Relaxed point defects in Pd2Ta (I4/mmm)

Each is one defect in a periodic cell, named by the atoms that it adds and removes. Nearby atoms may have rearranged, and its site needn't be the most stable one. Unless it was free, the lattice is the bulk crystal's, which may come from another functional.

One Pd vacancy (Pd31Ta16), relaxed in LDA:
47
Lattice="6.6263 6.6263 0 -6.6263 6.6263 0 0 -6.6263 8.2932" pbc="T T T"
Ta -3.313 3.313 0.012
Ta 3.313 3.313 0.012
Pd -1.646 4.98 1.339
Pd 1.646 4.98 1.339
Pd -1.646 8.273 1.339
Pd 1.646 8.273 1.339
Pd -1.549 1.549 1.38
Pd 1.549 1.549 1.38
Pd -5.077 5.077 1.38
Pd 5.077 5.077 1.38
Pd -3.313 3.313 2.738
Pd 3.313 3.313 2.738
Pd 0 3.289 2.783
Pd -3.337 6.626 2.783
Pd 0 6.626 2.792
Pd 3.337 6.626 2.783
Pd 0 9.964 2.783
Ta -1.639 -1.639 4.107
Ta 1.639 -1.639 4.107
Ta -1.639 1.639 4.107
Ta 1.639 1.639 4.107
Ta -1.658 4.968 4.134
Ta 1.658 4.968 4.134
Ta -1.658 8.284 4.134
Ta 1.658 8.284 4.134
Pd 0 0 5.368
Pd -3.313 3.313 5.45
Pd 3.313 3.313 5.45
Pd 0 -3.336 5.488
Pd -3.336 0 5.488
Pd 3.336 0 5.488
Pd 0 3.336 5.488
Pd 0 6.626 5.52
Pd -1.653 -1.653 6.913
Pd 1.653 -1.653 6.913
Pd -4.938 1.688 6.943
Pd -1.653 1.653 6.913
Pd 1.653 1.653 6.913
Pd 4.938 1.688 6.943
Pd -1.688 4.938 6.943
Pd 1.688 4.938 6.943
Ta 0 6.626 8.225
Ta 0 -3.316 8.291
Ta -3.316 0 8.291
Ta 0 0 8.263
Ta 3.316 0 8.291
Ta 0 3.316 8.291
